Relaxed structures: Ca2CoIn8

One point defect at a time was put into Ca2CoIn8: Ca vacancy; In vacancy (site 1 of 3); In interstitial. The perfect cell has 33 atoms. Its lattice was held, and the atoms relaxed.

Ca2CoIn8 (P4/mmm), relaxed in r2SCAN:
{"group": "P4/mmm", "cell": {"a": 4.593, "c": 12.268}, "sites": [["Ca", "2g", 0, 0, 0.3044], ["Co", "1a", 0, 0, 0], ["In", "2e", 0, 0.5, 0.5], ["In", "2h", 0.5, 0.5, 0.3054], ["In", "4i", 0, 0.5, 0.1172]]}

Ca2CoIn8 (P4/mmm), relaxed in PBEsol:
{"group": "P4/mmm", "cell": {"a": 4.547, "c": 12.176}, "sites": [["Ca", "2g", 0, 0, 0.3046], ["Co", "1a", 0, 0, 0], ["In", "2e", 0, 0.5, 0.5], ["In", "2h", 0.5, 0.5, 0.3062], ["In", "4i", 0, 0.5, 0.1179]]}

A neutral Ca vacancy in Ca2CoIn8 (P4/mmm), 33-atom cell, relaxed in r2SCAN:
{"group": "Cmm2", "cell": {"a": 6.496, "b": 19.488, "c": 12.268}, "sites": [["Ca", "2a", 0, 0, 0.6961], ["Ca", "4e", 0, 0.3307, 0.3042], ["Ca", "4e", 0, 0.3342, 0.6932], ["Co", "2a", 0, 0, 0.9985], ["Co", "4e", 0, 0.3332, 0.0022], ["In", "2b", 0, 0.5, 0.3062], ["In", "2b", 0, 0.5, 0.696], ["In", "4c", 0.25, 0.25, 0.1173], ["In", "4c", 0.25, 0.25, 0.4997], ["In", "4c", 0.25, 0.25, 0.8826], ["In", "4e", 0, 0.1577, 0.3054], ["In", "4e", 0, 0.1665, 0.6946], ["In", "8f", 0.2442, 0.0801, 0.4922], ["In", "8f", 0.2453, 0.0805, 0.1225], ["In", "8f", 0.2489, 0.4162, 0.8851]]}

A neutral Ca vacancy in Ca2CoIn8 (P4/mmm), 33-atom cell, relaxed in PBEsol:
{"group": "Cmm2", "cell": {"a": 6.431, "b": 19.293, "c": 12.176}, "sites": [["Ca", "2a", 0, 0, 0.6958], ["Ca", "4e", 0, 0.3309, 0.3046], ["Ca", "4e", 0, 0.334, 0.6933], ["Co", "2a", 0, 0, 0.9982], ["Co", "4e", 0, 0.3333, 0.0022], ["In", "2b", 0, 0.5, 0.3068], ["In", "2b", 0, 0.5, 0.6947], ["In", "4c", 0.25, 0.25, 0.1182], ["In", "4c", 0.25, 0.25, 0.4995], ["In", "4c", 0.25, 0.25, 0.8822], ["In", "4e", 0, 0.1582, 0.3062], ["In", "4e", 0, 0.1665, 0.6934], ["In", "8f", 0.2448, 0.0803, 0.4931], ["In", "8f", 0.2456, 0.0806, 0.1227], ["In", "8f", 0.2489, 0.4162, 0.8841]]}

A neutral In vacancy (site 1 of 3) in Ca2CoIn8 (P4/mmm), 33-atom cell, relaxed in r2SCAN:
{"group": "P2/m", "cell": {"a": 6.496, "b": 12.268, "c": 10.271, "beta": 108.43}, "sites": [["Ca", "2k", 0, 0.3059, 0.5], ["Ca", "4o", 0.3272, 0.3076, 0.1641], ["Co", "1c", 0, 0, 0.5], ["Co", "2m", 0.3325, 0, 0.166], ["In", "1e", 0.5, 0.5, 0], ["In", "2i", 0, 0.1184, 0], ["In", "2j", 0.5, 0.1177, 0], ["In", "2l", 0.5, 0.3037, 0.5], ["In", "2n", 0.1418, 0.5, 0.3205], ["In", "2n", 0.3485, 0.5, 0.6589], ["In", "4o", 0.1685, 0.1178, 0.334], ["In", "4o", 0.1706, 0.3091, 0.8343], ["In", "4o", 0.3306, 0.118, 0.6698]]}

A neutral In vacancy (site 1 of 3) in Ca2CoIn8 (P4/mmm), 33-atom cell, relaxed in PBEsol:
{"group": "P2/m", "cell": {"a": 6.431, "b": 12.176, "c": 10.168, "beta": 108.43}, "sites": [["Ca", "2k", 0, 0.306, 0.5], ["Ca", "4o", 0.3276, 0.3077, 0.1642], ["Co", "1c", 0, 0, 0.5], ["Co", "2m", 0.3323, 0, 0.1661], ["In", "1e", 0.5, 0.5, 0], ["In", "2i", 0, 0.119, 0], ["In", "2j", 0.5, 0.1184, 0], ["In", "2l", 0.5, 0.3051, 0.5], ["In", "2n", 0.1449, 0.5, 0.3213], ["In", "2n", 0.3467, 0.5, 0.6596], ["In", "4o", 0.1678, 0.1185, 0.3337], ["In", "4o", 0.1702, 0.3102, 0.8344], ["In", "4o", 0.3311, 0.1186, 0.6694]]}

A neutral In interstitial in Ca2CoIn8 (P4/mmm), 33-atom cell, relaxed in r2SCAN:
{"group": "Cmmm", "cell": {"a": 6.496, "b": 19.488, "c": 12.268}, "sites": [["Ca", "4k", 0, 0, 0.3078], ["Ca", "8n", 0, 0.333, 0.3072], ["Co", "2a", 0, 0, 0], ["Co", "4i", 0, 0.3332, 0], ["In", "2b", 0, 0.5, 0], ["In", "4f", 0.25, 0.25, 0.5], ["In", "4l", 0, 0.5, 0.2949], ["In", "8m", 0.25, 0.25, 0.118], ["In", "8n", 0, 0.1682, 0.3164], ["In", "8q", 0.2447, 0.4183, 0.5], ["In", "16r", 0.2313, 0.091, 0.124]]}

A neutral In interstitial in Ca2CoIn8 (P4/mmm), 33-atom cell, relaxed in PBEsol:
{"group": "Cmmm", "cell": {"a": 6.431, "b": 19.293, "c": 12.176}, "sites": [["Ca", "4k", 0, 0, 0.3078], ["Ca", "8n", 0, 0.3329, 0.3073], ["Co", "2a", 0, 0, 0], ["Co", "4i", 0, 0.334, 0], ["In", "2b", 0, 0.5, 0], ["In", "4f", 0.25, 0.25, 0.5], ["In", "4l", 0, 0.5, 0.2962], ["In", "8m", 0.25, 0.25, 0.1185], ["In", "8n", 0, 0.1682, 0.3174], ["In", "8q", 0.2447, 0.4184, 0.5], ["In", "16r", 0.2309, 0.0911, 0.125]]}
